Relaxed surfaces of Tl3Si26 (P-3m1)

Miller indices refer to the conventional cell with roughly a = 3.8 Å, c = 48.4 Å. A slab's termination, or an adsorbate's site, needn't be the most stable one. Unless it was free, the lattice is the bulk crystal's, which may come from another functional.

A (0001) slab (26 Si and 3 Tl atoms), relaxed in r2SCAN+rVV10 with the first 24 atoms held:
29
Lattice="3.8433 0 0 -1.9216 3.3284 0 0 0 60.3586" pbc="T T F"
Si 0 2.219 12.081
Si 1.922 1.109 12.839
Si 1.922 1.109 15.201
Si 0 0 15.979
Si 0 0 18.334
Si 0 2.219 19.117
Si 0 2.219 21.472
Si 1.922 1.109 22.256
Si 1.922 1.109 24.61
Si 0 0 25.394
Si 0 0 27.748
Si 0 2.219 28.533
Si 0 2.219 30.887
Si 1.922 1.109 31.671
Si 1.922 1.109 34.025
Si 0 0 34.81
Si 0 0 37.164
Si 0 2.219 37.948
Si 0 2.219 40.302
Si 1.922 1.109 41.087
Si 1.922 1.109 43.441
Si 0 0 44.224
Si 0 0 46.579
Si 0 2.219 47.357
Tl -1.909 3.321 6.945
Tl 0.051 2.19 9.409
Si -0.001 2.22 49.711
Si 1.92 1.11 50.582
Tl -0.003 2.221 52.844

A (01-14) slab (104 Si and 12 Tl atoms), relaxed in r2SCAN+rVV10 with the first 43 atoms held:
116
Lattice="3.8433 0 0 0 49.9645 0 0 0 27.6946" pbc="T T F"
Si 0 10.236 11.508
Si 1.922 22.466 11.58
Si 1.922 13.556 11.741
Si 0 25.787 11.813
Si 0 16.877 11.974
Si 1.922 29.107 12.046
Si 1.922 20.197 12.207
Si 0 32.428 12.279
Si 0 23.518 12.44
Si 1.922 35.749 12.512
Si 1.922 26.839 12.673
Si 0 39.069 12.745
Si 0 30.159 12.906
Si 1.922 42.389 12.979
Si 1.922 33.48 13.14
Si 0 45.712 13.211
Si 0 36.8 13.373
Tl 1.922 49.323 13.364
Si 1.922 6.774 13.616
Si 1.922 40.12 13.606
Tl 0 1.774 13.847
Si 0 43.435 13.841
Si 0 10.077 13.854
Si 1.922 13.392 14.089
Si 1.922 46.738 14.079
Tl 1.922 4.189 14.331
Si 0 16.712 14.322
Si 0 7.8 14.484
Si 1.922 20.032 14.555
Si 1.922 11.123 14.716
Si 0 23.353 14.788
Si 0 14.443 14.949
Si 1.922 26.673 15.021
Si 1.922 17.763 15.182
Si 0 29.994 15.254
Si 0 21.084 15.415
Si 1.922 33.315 15.487
Si 1.922 24.405 15.648
Si 0 36.635 15.72
Si 0 27.725 15.881
Si 1.922 39.956 15.953
Si 1.922 31.046 16.115
Si 0 43.276 16.187
Si 1.922 4.369 6.861
Si 1.922 10.799 7.171
Tl 0 49.423 7.455
Si 1.922 17.332 7.655
Si 0 5.229 7.839
Si 0 11.819 7.89
Tl 1.922 1.982 7.971
Si 0 7.492 8.206
Si 0 27.396 8.284
Si 1.922 8.797 8.387
Si 0 18.368 8.354
Si 0 13.94 8.731
Si 1.922 24.173 8.813
Si 0 33.872 8.782
Si 1.922 15.299 8.864
Si 1.922 28.378 9.033
Si 0 20.52 9.177
Si 1.922 21.874 9.283
Si 0 40.484 9.306
Si 0 25.35 9.446
Si 1.922 34.914 9.469
Si 1.922 30.472 9.941
Tl 0 47.572 9.875
Si 0 31.85 10.013
Si 1.922 41.539 9.988
Si 0 6.05 10.225
Si 1.922 37.029 10.393
Tl 1.922 0.383 10.505
Si 0 38.42 10.476
Si 1.922 9.171 10.692
Si 0 12.578 10.809
Tl 0 3.248 10.903
Si 1.922 43.672 10.865
Si 0 45.053 10.917
Si 1.922 15.807 11.154
Si 1.922 6.889 11.283
Si 0 19.217 11.278
Si 0 34.296 16.414
Si 1.922 46.606 16.384
Si 1.922 37.707 16.545
Si 0 8.396 16.818
Si 1.922 9.783 16.808
Si 0 40.936 16.877
Si 1.922 44.343 17.018
Tl 1.922 2.608 17.135
Tl 0 5.578 17.126
Si 0 15.076 17.22
Si 1.922 16.467 17.301
Si 0 47.425 17.447
Si 1.922 11.931 17.643
Si 0 21.659 17.682
Si 1.922 23.039 17.755
Si 1.922 18.586 18.215
Si 0 28.164 18.248
Tl 0 0.047 18.34
Si 0 12.985 18.35
Si 1.922 31.649 18.412
Si 0 33.005 18.517
Si 1.922 25.135 18.657
Si 1.922 38.241 18.833
Si 0 19.63 18.902
Si 1.922 29.348 18.87
Si 0 39.609 18.964
Si 1.922 44.764 19.337
Si 0 26.117 19.409
Si 0 35.156 19.351
Si 0 46.113 19.448
Si 0 41.712 19.866
Si 1.922 36.201 20.032
Tl 1.922 2.115 20.316
Si 1.922 42.752 20.537
Si 0 48.097 20.676
Si 1.922 49.346 20.899

A (01-13) slab (104 Si and 12 Tl atoms), relaxed in r2SCAN+rVV10 with the first 45 atoms held:
116
Lattice="3.8433 0 0 -1.9216 49.1823 0 0 0 27.4649" pbc="T T F"
Si 1.922 34.307 11.386
Si 0 39.91 11.357
Si 1.922 11.894 11.501
Si 0 17.498 11.472
Si 0 37.605 11.835
Si 1.922 43.211 11.806
Si 1.922 20.796 11.921
Si 0 15.193 11.95
Tl 0 46.803 12.194
Si 1.922 40.897 12.286
Si 1.922 18.491 12.399
Si 0 24.094 12.371
Si 0 44.178 12.739
Tl 0 0 12.834
Si 0 21.79 12.848
Si 1.922 27.393 12.82
Si 1.922 5.005 12.93
Si 1.922 25.088 13.298
Si 0 30.691 13.269
Si 0 8.285 13.382
Tl 1.922 2.379 13.474
Si 0 28.386 13.747
Si 1.922 33.989 13.718
Si 1.922 11.578 13.833
Si 0 5.972 13.862
Si 1.922 31.685 14.196
Si 0 37.288 14.167
Si 1.922 9.272 14.311
Si 0 14.875 14.282
Si 0 34.983 14.645
Si 1.922 40.586 14.617
Si 1.922 18.173 14.731
Si 0 12.57 14.76
Si 1.922 38.28 15.095
Si 0 43.886 15.065
Si 1.922 15.869 15.209
Si 0 21.472 15.181
Si 0 41.573 15.545
Tl 1.922 47.479 15.453
Si 1.922 24.77 15.63
Si 0 19.167 15.658
Si 1.922 44.854 15.998
Tl 1.922 0.676 16.093
Si 1.922 22.465 16.108
Si 0 28.069 16.079
Si 0 5.702 7.35
Si 0 12.763 7.307
Si 1.922 29.898 7.526
Si 1.922 6.995 7.684
Si 1.922 39.139 7.74
Si 1.922 32.15 7.819
Si 1.922 9.261 7.996
Si 1.922 13.741 8.126
Si 0 35.737 8.093
Si 0 33.426 8.156
Si 0 10.598 8.275
Si 1.922 36.925 8.507
Si 1.922 15.891 8.931
Si 0 19.601 8.945
Si 1.922 23.125 8.894
Si 0 39.858 8.893
Tl 1.922 46.174 9.023
Si 0 17.245 9.135
Si 0 42.12 9.197
Si 0 4.664 9.502
Si 1.922 20.798 9.523
Si 1.922 43.383 9.464
Tl 0 48.726 9.656
Si 0 24.03 9.938
Si 0 26.365 9.943
Si 1.922 29.925 9.915
Si 1.922 7.78 10.087
Tl 0 2.015 10.196
Si 1.922 27.572 10.461
Si 0 33.211 10.537
Si 1.922 5.423 10.611
Si 0 10.897 10.61
Si 1.922 14.302 10.921
Si 0 30.876 10.931
Si 1.922 36.601 10.882
Si 0 8.631 11.107
Si 0 5.744 16.203
Si 1.922 31.408 16.529
Tl 0 3.122 16.637
Si 1.922 9.014 16.58
Si 0 25.747 16.585
Si 1.922 29.096 16.992
Si 0 34.685 17.001
Si 1.922 6.74 17.137
Si 0 12.29 17.169
Si 0 32.352 17.529
Si 1.922 35.896 17.463
Si 1.922 38.216 17.508
Si 0 9.928 17.558
Si 1.922 15.452 17.578
Si 0 16.709 17.912
Si 0 41.315 17.901
Si 0 19.019 18.043
Si 1.922 13.18 18.18
Si 1.922 42.601 18.184
Si 1.922 44.913 18.373
Si 1.922 22.039 18.465
Si 0 39.047 18.606
Tl 0 47.993 18.685
Si 0 23.303 18.805
Si 0 25.606 18.978
Tl 0 1.347 19.208
Si 1.922 19.79 19.186
Si 0 8.282 19.31
Si 1.922 28.638 19.357
Si 1.922 6.964 19.533
Tl 1.922 4.111 19.573
Si 0 29.954 19.603
Si 0 45.514 19.62
Si 0 32.22 19.891
Si 1.922 26.401 20.088

A (01-12) slab (104 Si and 12 Tl atoms), relaxed in r2SCAN+rVV10 with the first 44 atoms held:
116
Lattice="3.8433 0 0 0 48.616 0 0 0 27.5388" pbc="T T F"
Tl 1.922 2.331 11.431
Si 1.922 18.479 11.439
Si 1.922 34.327 11.489
Si 0 8.23 11.736
Si 0 24.071 11.786
Si 0 39.919 11.836
Si 0 5.889 12.059
Si 0 21.74 12.109
Si 0 37.587 12.158
Si 1.922 11.485 12.406
Si 1.922 27.332 12.456
Si 1.922 43.182 12.505
Si 1.922 9.152 12.728
Si 1.922 25 12.778
Si 1.922 40.842 12.828
Si 0 14.745 13.075
Si 0 30.593 13.125
Tl 0 46.741 13.133
Si 0 12.413 13.398
Si 0 28.261 13.447
Si 0 44.085 13.5
Si 1.922 18.005 13.745
Si 1.922 33.854 13.794
Tl 1.922 0.456 13.931
Si 1.922 15.674 14.067
Si 1.922 31.522 14.116
Si 0 5.443 14.361
Si 0 21.266 14.414
Si 0 37.115 14.463
Tl 0 2.786 14.728
Si 0 18.934 14.736
Si 0 34.783 14.786
Si 1.922 8.686 15.033
Si 1.922 24.527 15.083
Si 1.922 40.375 15.133
Si 1.922 6.345 15.357
Si 1.922 22.195 15.406
Si 1.922 38.043 15.455
Si 0 11.94 15.703
Si 0 27.788 15.753
Si 0 43.638 15.802
Si 0 9.608 16.025
Si 0 25.456 16.075
Si 0 41.298 16.125
Si 0 4.672 7.373
Si 1.922 30.266 7.371
Tl 1.922 48.442 7.53
Si 1.922 15.776 7.602
Si 1.922 32.492 7.821
Si 0 17.08 7.965
Si 1.922 23.036 8.188
Si 0 33.736 8.218
Si 1.922 39.484 8.19
Si 0 36.045 8.341
Tl 0 2.227 8.396
Si 0 19.345 8.435
Si 1.922 5.26 8.625
Si 1.922 20.697 8.805
Si 1.922 37.217 8.802
Si 1.922 7.546 8.979
Si 0 11.116 9.163
Si 0 23.936 9.22
Si 0 8.771 9.423
Si 0 40.112 9.41
Tl 1.922 46.225 9.636
Si 1.922 14.511 9.676
Si 0 26.206 9.67
Si 1.922 29.929 9.723
Si 0 42.374 9.785
Si 1.922 12.106 10.047
Si 1.922 27.495 10.119
Si 1.922 43.582 10.192
Si 0 17.655 10.408
Si 0 33.25 10.564
Tl 0 48.59 10.645
Si 0 15.286 10.789
Si 0 30.863 10.789
Si 1.922 5.066 10.991
Si 1.922 36.652 11.136
Si 1.922 20.779 11.159
Si 1.922 15.214 16.306
Si 1.922 31.115 16.432
Si 1.922 12.919 16.67
Si 1.922 28.763 16.734
Si 0 18.417 17.028
Si 1.922 44.069 17.047
Tl 1.922 47.163 16.957
Si 0 34.391 17.125
Si 0 16.046 17.354
Tl 0 1.519 17.492
Si 0 32.008 17.49
Si 1.922 6.692 17.734
Si 1.922 35.595 17.663
Si 1.922 21.572 17.765
Si 0 8.052 17.944
Si 1.922 37.913 17.896
Si 1.922 19.194 18.134
Tl 1.922 3.999 18.171
Si 0 22.765 18.255
Si 0 25.08 18.433
Si 0 41.02 18.436
Si 1.922 42.31 18.792
Si 1.922 13.192 19.02
Si 0 38.707 19.033
Si 0 10.056 19.073
Si 1.922 28.097 19.054
Si 0 45.839 19.189
Si 0 14.528 19.371
Si 0 29.395 19.372
Si 1.922 44.535 19.454
Si 1.922 25.806 19.602
Si 0 31.636 19.824
Si 1.922 10.996 19.907
Si 0 16.77 19.853
Tl 0 48.439 20.079
Si 1.922 18.046 20.251

A (01-15) slab (104 Si and 12 Tl atoms), relaxed in r2SCAN+rVV10 with the first 58 atoms held:
116
Lattice="3.8433 0 0 -1.9216 50.9524 0 0 0 24.9287" pbc="T T F"
Si 0 6.063 10.346
Si 1.922 9.374 10.375
Si 0 12.697 10.401
Si 1.922 16.025 10.425
Si 0 19.354 10.448
Si 1.922 22.683 10.472
Si 0 26.011 10.495
Si 1.922 29.34 10.519
Si 0 32.669 10.542
Si 1.922 35.997 10.566
Si 0 39.326 10.589
Si 1.922 42.655 10.613
Si 0 45.986 10.636
Tl 1.922 49.598 10.561
Tl 1.922 1.087 10.891
Si 1.922 7.141 11.147
Tl 0 3.528 11.222
Si 0 10.472 11.17
Si 1.922 13.8 11.193
Si 0 17.129 11.217
Si 1.922 20.458 11.241
Si 0 23.787 11.264
Si 1.922 27.115 11.288
Si 0 30.444 11.311
Si 1.922 33.773 11.335
Si 0 37.101 11.358
Si 1.922 40.429 11.382
Si 0 43.752 11.408
Si 1.922 47.064 11.437
Si 1.922 7.15 13.492
Si 0 10.461 13.521
Si 1.922 13.785 13.547
Si 0 17.113 13.57
Si 1.922 20.441 13.594
Si 0 23.77 13.618
Si 1.922 27.098 13.641
Si 0 30.427 13.665
Si 1.922 33.756 13.688
Si 0 37.085 13.712
Si 1.922 40.413 13.735
Tl 0 50.685 13.707
Si 0 43.742 13.759
Si 1.922 47.073 13.782
Tl 0 2.174 14.037
Si 0 8.228 14.293
Si 1.922 11.559 14.316
Si 0 14.888 14.339
Tl 1.922 4.615 14.368
Si 1.922 18.216 14.363
Si 0 21.545 14.386
Si 1.922 24.874 14.41
Si 0 28.202 14.433
Si 1.922 31.531 14.457
Si 0 34.86 14.481
Si 1.922 38.188 14.504
Si 0 41.516 14.528
Si 1.922 44.839 14.553
Si 0 48.151 14.583
Si 1.922 10.743 6.735
Si 1.922 17.245 6.846
Si 1.922 4.533 6.868
Si 0 27.362 6.884
Si 0 33.885 6.97
Si 0 40.541 7.092
Si 0 11.786 7.423
Si 0 18.326 7.454
Si 1.922 28.396 7.563
Si 1.922 34.97 7.584
Si 1.922 24.145 7.653
Si 1.922 41.634 7.721
Tl 0 47.923 7.656
Tl 1.922 50.611 7.659
Tl 1.922 2.161 7.99
Si 0 5.249 7.998
Si 0 7.527 8.087
Si 1.922 8.841 8.111
Si 0 13.925 8.216
Si 1.922 15.3 8.2
Si 0 20.498 8.248
Si 1.922 21.868 8.229
Si 0 25.387 8.17
Si 1.922 30.552 8.329
Si 0 31.937 8.318
Si 1.922 37.143 8.369
Si 0 38.537 8.365
Si 1.922 43.824 8.437
Si 0 45.202 8.364
Si 1.922 10.389 16.491
Si 0 9.012 16.565
Si 0 15.677 16.563
Si 1.922 17.07 16.559
Si 0 22.277 16.611
Si 1.922 23.662 16.6
Si 1.922 32.346 16.7
Si 0 33.716 16.681
Si 1.922 38.914 16.729
Si 0 40.289 16.713
Si 0 28.827 16.758
Si 1.922 45.373 16.818
Si 0 46.686 16.842
Tl 0 1.101 16.938
Si 0 48.965 16.93
Si 1.922 12.58 17.208
Tl 1.922 3.603 17.269
Tl 0 6.291 17.272
Si 1.922 19.244 17.344
Si 1.922 30.069 17.276
Si 1.922 25.818 17.365
Si 0 35.888 17.475
Si 0 42.428 17.506
Si 0 13.673 17.837
Si 0 20.329 17.958
Si 0 26.852 18.045
Si 1.922 36.969 18.083
Si 1.922 49.681 18.061
Si 1.922 43.471 18.193

A (10-11) slab (104 Si and 12 Tl atoms), relaxed in r2SCAN+rVV10 with the first 41 atoms held:
116
Lattice="3.8433 0 0 1.9216 48.2729 0 0 0 27.5691" pbc="T T F"
Si 1.922 11.354 11.731
Si 3.843 27.085 11.706
Si 1.922 42.792 11.68
Si 1.922 13.702 11.893
Si 3.843 29.433 11.868
Tl 1.922 45.467 11.864
Si 3.843 5.013 12.405
Si 1.922 20.747 12.38
Si 3.843 36.477 12.355
Si 1.922 23.095 12.542
Si 3.843 38.826 12.518
Si 3.843 7.37 12.568
Si 1.922 30.14 13.029
Si 3.843 14.408 13.054
Tl 3.843 47.584 13.123
Si 3.843 16.756 13.216
Si 1.922 32.488 13.192
Si 1.922 8.07 13.728
Si 3.843 23.801 13.703
Si 1.922 39.526 13.678
Si 1.922 41.883 13.841
Si 1.922 10.419 13.891
Si 3.843 26.149 13.866
Tl 3.843 1.429 14.381
Si 1.922 17.463 14.377
Si 3.843 33.194 14.352
Si 1.922 19.811 14.54
Si 3.843 35.542 14.515
Si 3.843 4.104 14.566
Si 1.922 26.856 15.027
Si 3.843 42.562 15
Si 3.843 11.124 15.051
Si 3.843 13.473 15.214
Si 1.922 29.204 15.189
Tl 3.843 45.237 15.185
Si 1.922 4.784 15.725
Si 3.843 20.517 15.701
Si 1.922 36.248 15.676
Si 1.922 38.597 15.838
Si 1.922 7.141 15.888
Si 3.843 22.865 15.863
Si 1.922 9.775 7.447
Si 3.843 25.411 7.426
Tl 3.843 1.748 7.522
Si 3.843 33.491 7.563
Si 1.922 17.911 7.653
Si 1.922 41.171 7.854
Si 3.843 10.972 8.109
Si 1.922 26.623 8.071
Si 3.843 42.463 8.15
Si 3.843 35.607 8.392
Si 1.922 20.035 8.473
Tl 3.843 45.235 8.526
Si 3.843 4.276 8.813
Si 1.922 36.798 8.947
Si 1.922 5.641 9.011
Si 3.843 13.118 8.98
Si 3.843 21.258 8.99
Si 1.922 28.773 8.951
Si 1.922 8.047 9.159
Si 3.843 23.691 9.166
Si 1.922 39.182 9.211
Si 1.922 14.367 9.629
Si 3.843 30.038 9.591
Tl 1.922 47.657 9.608
Si 3.843 32.531 9.725
Si 1.922 16.852 9.766
Si 1.922 24.141 10.439
Si 3.843 39.739 10.423
Si 3.843 8.428 10.458
Si 3.843 10.813 10.546
Si 1.922 26.526 10.523
Si 3.843 42.082 10.514
Tl 1.922 1.777 10.788
Si 1.922 33.28 10.947
Si 3.843 17.596 10.979
Si 1.922 4.487 11.137
Si 1.922 35.704 11.146
Si 3.843 20.026 11.151
Si 1.922 14.229 16.427
Si 3.843 29.911 16.418
Tl 1.922 47.408 16.507
Si 1.922 16.656 16.619
Si 3.843 32.332 16.581
Si 1.922 23.423 17.045
Si 3.843 39.083 17.039
Si 3.843 7.759 17.06
Si 1.922 25.806 17.128
Si 3.843 41.491 17.112
Si 3.843 10.14 17.172
Tl 1.922 1.633 17.785
Si 3.843 17.402 17.839
Si 1.922 33.066 17.79
Si 1.922 35.529 17.921
Si 3.843 19.898 17.977
Si 1.922 4.486 18.099
Si 1.922 10.642 18.427
Si 3.843 26.249 18.402
Si 1.922 41.806 18.419
Si 3.843 5.743 18.648
Si 1.922 13.056 18.592
Si 1.922 21.165 18.616
Si 3.843 28.681 18.579
Si 3.843 36.764 18.555
Tl 1.922 44.533 18.591
Si 3.843 14.268 19.132
Si 1.922 29.903 19.097
Si 3.843 38.897 19.443
Tl 3.843 47.036 19.392
Si 1.922 23.317 19.494
Si 3.843 7.847 19.577
Si 1.922 32.027 19.913
Si 3.843 16.384 19.97
Si 3.843 24.528 20.141
Si 1.922 40.084 20.099
Si 1.922 9.033 20.232

A (01-11) slab (104 Si and 12 Tl atoms), relaxed in r2SCAN+rVV10 with the first 40 atoms held:
116
Lattice="3.8433 0 0 -1.9216 48.2729 0 0 0 27.6853" pbc="T T F"
Si 1.922 8.988 11.577
Si 0 23.936 11.656
Si 0 21.588 11.818
Si 1.922 36.537 11.897
Si 1.922 34.188 12.06
Tl 1.922 0.229 12.182
Si 0 14.544 12.305
Si 0 12.195 12.468
Si 1.922 27.144 12.546
Si 1.922 24.796 12.709
Si 0 39.744 12.788
Si 0 5.175 12.953
Si 0 37.395 12.95
Tl 0 2.5 13.138
Si 1.922 17.751 13.196
Si 1.922 15.403 13.358
Si 0 30.351 13.437
Si 0 28.003 13.599
Si 1.922 42.954 13.678
Si 1.922 8.365 13.844
Si 1.922 40.597 13.841
Si 1.922 6.008 14.007
Si 0 20.958 14.086
Si 0 18.61 14.248
Si 1.922 33.559 14.327
Si 1.922 31.211 14.49
Tl 0 46.461 14.548
Si 0 11.566 14.735
Si 0 43.786 14.733
Si 0 9.217 14.898
Si 1.922 24.166 14.977
Si 1.922 21.818 15.139
Si 0 36.766 15.218
Si 0 34.418 15.38
Tl 0 0.459 15.503
Si 1.922 14.773 15.626
Si 1.922 12.425 15.788
Si 0 27.373 15.867
Si 0 25.025 16.029
Si 1.922 39.973 16.108
Si 0 17.94 7.493
Si 1.922 6.86 7.561
Si 1.922 30.634 7.722
Si 0 42.75 7.92
Si 0 8.122 8.036
Si 1.922 41.412 7.964
Si 0 20.147 8.081
Si 1.922 23.73 8.084
Tl 0 45.594 8.06
Si 1.922 32.839 8.313
Si 0 36.434 8.433
Si 1.922 21.416 8.503
Si 0 10.343 8.654
Si 0 34.108 8.737
Tl 0 0.115 8.917
Si 1.922 14.025 9.026
Si 1.922 11.637 9.122
Si 0 24.382 9.285
Si 1.922 5.396 9.471
Si 1.922 37.174 9.549
Si 1.922 39.569 9.499
Si 0 26.669 9.63
Tl 1.922 2.641 9.739
Si 0 17.408 9.804
Si 0 14.995 9.965
Si 1.922 30.169 10.042
Si 1.922 27.796 10.256
Si 0 42.686 10.326
Si 0 8.329 10.455
Si 0 40.355 10.588
Si 0 5.921 10.712
Si 1.922 20.648 10.784
Si 1.922 18.271 10.904
Si 0 33.306 11.015
Tl 1.922 46.209 11.146
Si 0 30.953 11.163
Si 1.922 43.54 11.391
Si 1.922 11.32 11.476
Si 1.922 37.642 16.209
Si 1.922 5.421 16.295
Tl 1.922 2.753 16.539
Si 0 18.009 16.523
Si 0 15.656 16.67
Si 1.922 30.691 16.782
Si 1.922 28.314 16.901
Si 0 43.041 16.973
Si 0 8.607 17.098
Si 0 40.633 17.23
Si 0 6.276 17.36
Si 1.922 21.166 17.429
Si 1.922 18.793 17.644
Si 0 33.967 17.721
Si 0 31.554 17.881
Tl 1.922 46.321 17.946
Si 1.922 11.788 18.136
Si 0 22.292 18.055
Si 1.922 9.392 18.186
Si 1.922 43.565 18.214
Si 0 24.579 18.4
Si 1.922 37.324 18.564
Si 1.922 34.936 18.659
Tl 1.922 0.573 18.769
Si 0 14.853 18.949
Si 0 38.618 19.031
Si 1.922 27.546 19.182
Si 0 12.527 19.253
Si 1.922 16.122 19.373
Tl 0 3.368 19.625
Si 1.922 25.232 19.602
Si 0 28.814 19.605
Si 0 40.839 19.649
Si 1.922 7.549 19.721
Si 0 6.212 19.765
Si 1.922 18.327 19.964
Si 1.922 42.101 20.124
Si 0 31.021 20.192

A (01-16) slab (104 Si and 12 Tl atoms), relaxed in r2SCAN+rVV10 with the first 47 atoms held:
116
Lattice="3.8433 0 0 0 52.1345 0 0 0 27.0627" pbc="T T F"
Si 0 27.678 11.277
Si 1.922 42.101 11.302
Si 1.922 24.354 11.455
Si 0 38.794 11.472
Si 0 21.03 11.632
Si 1.922 35.475 11.647
Si 1.922 17.706 11.809
Si 0 32.152 11.824
Si 0 14.382 11.987
Si 1.922 28.828 12.002
Si 1.922 11.058 12.164
Si 0 25.504 12.179
Si 0 7.735 12.341
Si 1.922 22.18 12.356
Si 1.922 4.416 12.516
Si 0 18.856 12.534
Si 0 1.109 12.687
Si 1.922 15.532 12.711
Si 0 12.208 12.888
Si 1.922 8.884 13.066
Si 0 5.56 13.243
Tl 0 45.853 13.349
Si 1.922 2.234 13.421
Tl 1.922 48.31 13.531
Si 1.922 42.251 13.642
Tl 0 50.766 13.714
Si 0 38.925 13.82
Si 1.922 35.601 13.997
Si 0 32.277 14.174
Si 1.922 28.953 14.352
Si 0 43.376 14.376
Si 0 25.629 14.529
Si 1.922 40.069 14.547
Si 1.922 22.305 14.706
Si 0 36.75 14.722
Si 0 18.981 14.884
Si 1.922 33.427 14.899
Si 1.922 15.657 15.061
Si 0 30.103 15.076
Si 0 12.333 15.238
Si 1.922 26.779 15.253
Si 1.922 9.01 15.416
Si 0 23.455 15.431
Si 0 5.691 15.591
Si 1.922 20.131 15.608
Si 1.922 2.384 15.761
Si 0 16.807 15.785
Tl 1.922 45.453 7.299
Si 0 35.377 7.374
Si 0 28.701 7.659
Tl 0 42.817 7.805
Si 0 22.163 7.943
Si 1.922 36.507 7.951
Si 1.922 29.825 8.21
Si 0 40.111 8.344
Si 1.922 12.053 8.51
Si 1.922 38.75 8.459
Si 1.922 23.233 8.571
Si 1.922 5.554 8.819
Si 1.922 32.063 8.793
Si 0 33.449 8.752
Si 1.922 18.993 8.935
Si 0 13.169 9.047
Si 0 26.818 9.1
Si 1.922 25.436 9.191
Si 0 6.64 9.44
Si 0 20.27 9.352
Si 1.922 51.479 9.356
Si 1.922 16.749 9.619
Tl 0 46.871 9.59
Si 0 15.382 9.721
Si 1.922 10.199 9.986
Si 0 8.827 10.088
Si 1.922 3.728 10.293
Si 0 0.135 10.414
Si 0 2.415 10.36
Si 0 40.943 10.601
Tl 1.922 49.137 10.558
Si 1.922 37.692 10.686
Tl 1.922 44.715 10.767
Si 1.922 31.06 11.038
Si 0 34.301 10.957
Si 1.922 13.424 16.026
Si 0 10.183 16.105
Tl 1.922 47.15 16.309
Si 1.922 6.794 16.377
Si 0 3.553 16.469
Tl 1.922 51.961 16.575
Si 0 41.999 16.714
Si 0 44.267 16.674
Si 1.922 40.696 16.782
Tl 0 49.555 16.855
Si 0 35.644 16.974
Si 1.922 34.275 17.077
Si 0 29.085 17.342
Si 1.922 27.719 17.443
Si 0 24.213 17.714
Si 0 37.815 17.66
Si 1.922 45.006 17.804
Si 1.922 19.045 17.87
Si 0 17.663 17.962
Si 0 31.299 18
Si 1.922 25.481 18.16
Si 0 11.03 18.312
Si 1.922 12.417 18.27
Si 1.922 38.897 18.282
Si 1.922 21.244 18.499
Si 1.922 32.416 18.543
Si 1.922 5.712 18.596
Si 0 4.355 18.753
Tl 0 1.52 18.932
Si 1.922 14.655 18.851
Si 1.922 7.96 19.085
Si 0 22.317 19.115
Si 0 15.78 19.403
Si 0 9.089 19.672

A (01-13) slab (104 Si and 12 Tl atoms), relaxed in r2SCAN+rVV10 with the first 66 atoms held:
116
Lattice="3.8433 0 0 -1.9216 49.1823 0 0 0 30.5045" pbc="T T F"
Si 0 32.36 11.726
Si 1.922 37.964 11.697
Si 0 9.948 11.84
Si 1.922 15.551 11.812
Si 0 41.262 12.146
Si 1.922 35.658 12.175
Si 1.922 13.246 12.29
Si 0 18.849 12.261
Si 0 38.956 12.624
Si 1.922 44.562 12.595
Si 0 16.544 12.739
Si 1.922 22.147 12.71
Tl 0 48.155 12.983
Si 1.922 42.249 13.074
Si 1.922 19.843 13.188
Si 0 25.446 13.159
Si 0 45.529 13.527
Tl 0 1.351 13.623
Si 0 23.141 13.637
Si 1.922 28.744 13.608
Si 1.922 6.356 13.718
Si 1.922 26.439 14.086
Si 0 32.043 14.058
Si 0 9.637 14.171
Tl 1.922 3.73 14.263
Si 0 29.738 14.535
Si 1.922 35.341 14.507
Si 1.922 12.929 14.621
Si 0 7.323 14.651
Si 1.922 33.036 14.985
Si 0 38.639 14.956
Si 1.922 10.624 15.099
Si 0 16.227 15.071
Si 0 36.334 15.434
Si 1.922 41.937 15.405
Si 0 13.922 15.549
Si 1.922 19.525 15.52
Si 1.922 39.632 15.883
Si 0 45.238 15.854
Si 1.922 17.22 15.998
Si 0 22.823 15.969
Tl 1.922 48.831 16.242
Si 0 42.924 16.334
Si 0 20.518 16.447
Si 1.922 26.122 16.418
Si 1.922 46.205 16.786
Tl 1.922 2.027 16.882
Si 1.922 23.817 16.896
Si 0 29.42 16.867
Si 0 7.032 16.977
Si 0 27.115 17.345
Si 1.922 32.718 17.317
Si 1.922 10.312 17.43
Tl 0 4.406 17.522
Si 1.922 30.414 17.794
Si 0 36.017 17.766
Si 1.922 7.999 17.91
Si 0 13.605 17.88
Si 0 33.712 18.244
Si 1.922 39.315 18.215
Si 1.922 16.903 18.33
Si 0 11.299 18.358
Si 1.922 37.01 18.693
Si 0 42.613 18.664
Si 1.922 14.597 18.808
Si 0 20.201 18.779
Si 0 8.228 7.419
Tl 1.922 1.94 7.674
Si 0 5.999 8.135
Si 1.922 4.656 8.197
Si 0 14.856 8.297
Si 1.922 9.066 8.473
Si 1.922 11.363 8.654
Si 0 12.613 9.028
Si 0 21.46 9.182
Si 1.922 15.65 9.41
Si 1.922 17.956 9.555
Si 0 19.214 9.897
Si 0 28.052 10.082
Tl 1.922 0.326 10.296
Si 1.922 22.247 10.304
Si 1.922 24.549 10.44
Si 0 5.66 10.509
Tl 0 2.987 10.757
Si 0 25.805 10.797
Si 1.922 8.992 10.881
Si 1.922 28.844 11.202
Si 1.922 31.147 11.281
Si 1.922 6.668 11.399
Si 0 12.245 11.39
Si 0 34.648 11.363
Si 0 17.913 19.141
Si 0 40.316 19.114
Si 1.922 45.893 19.105
Si 1.922 21.414 19.223
Si 1.922 23.717 19.303
Si 1.922 43.569 19.623
Tl 1.922 0.391 19.748
Si 0 26.756 19.708
Si 0 46.901 19.995
Si 1.922 28.012 20.065
Tl 0 3.053 20.208
Si 1.922 30.314 20.2
Si 0 24.509 20.422
Si 0 33.347 20.608
Si 1.922 34.605 20.949
Si 1.922 36.911 21.095
Si 0 31.101 21.322
Si 0 39.948 21.476
Si 1.922 41.198 21.851
Si 1.922 43.495 22.031
Si 0 37.705 22.207
Si 1.922 47.905 22.308
Si 0 46.562 22.37
Tl 0 1.439 22.83
Si 0 44.333 23.085
